Relaxed structures: P63/mmc V2AlC(10-10) on P42/mnm GeO2(100)

1 cell of V2AlC(10-10) on 3 of GeO2(100), with [1-210] along [001]; the film is strained by +0.8% and −0.1% in the plane and +0.1% along its normal. The learned potential PET-MAD placed the film on the substrate, for up to three pairs of terminations. DFT then relaxed up to 6 Å on each side of the interface, with the rest of the substrate held and the rest of the film rigid, and the same atoms of each slab alone.

The strained slab of P63/mmc V2AlC(10-10) alone (10 Al, 10 C and 20 V atoms), relaxed in r2SCAN+rVV10:
40
Lattice="2.8753 0 0 0 13.1987 0 0 0 25.92" pbc="T T F"
Al 1.342 13.118 6.47
V 2.78 2.046 7.348
V 2.78 10.991 7.348
C 1.342 3.301 7.858
C 1.342 9.736 7.859
V 2.78 4.3 8.798
V 2.78 8.739 8.798
Al 2.779 13.118 8.923
Al 1.342 6.519 9.548
V 1.341 2.104 9.649
V 1.342 10.934 9.649
C 2.779 3.249 10.473
C 2.779 9.789 10.473
V 1.341 4.36 11.308
V 1.342 8.679 11.309
Al 1.341 13.119 11.325
V 2.779 2.102 12.109
Al 2.779 6.52 12.094
V 2.779 10.937 12.109
C 1.341 3.22 12.961
C 1.342 9.819 12.961
V 2.779 4.345 13.801
V 2.781 8.696 13.802
Al 2.78 13.118 13.794
V 1.342 2.071 14.587
Al 1.341 6.517 14.588
V 1.342 10.97 14.586
C 2.78 3.18 15.426
C 2.78 9.86 15.426
V 1.343 4.34 16.258
V 1.344 8.697 16.256
Al 1.344 13.117 16.291
Al 2.779 6.518 17.003
V 2.782 2.108 17.072
V 2.783 10.923 17.076
C 1.345 3.104 18.01
C 1.345 9.926 18.012
V 2.785 4.339 18.519
V 2.785 8.691 18.517
Al 1.343 6.513 19.331
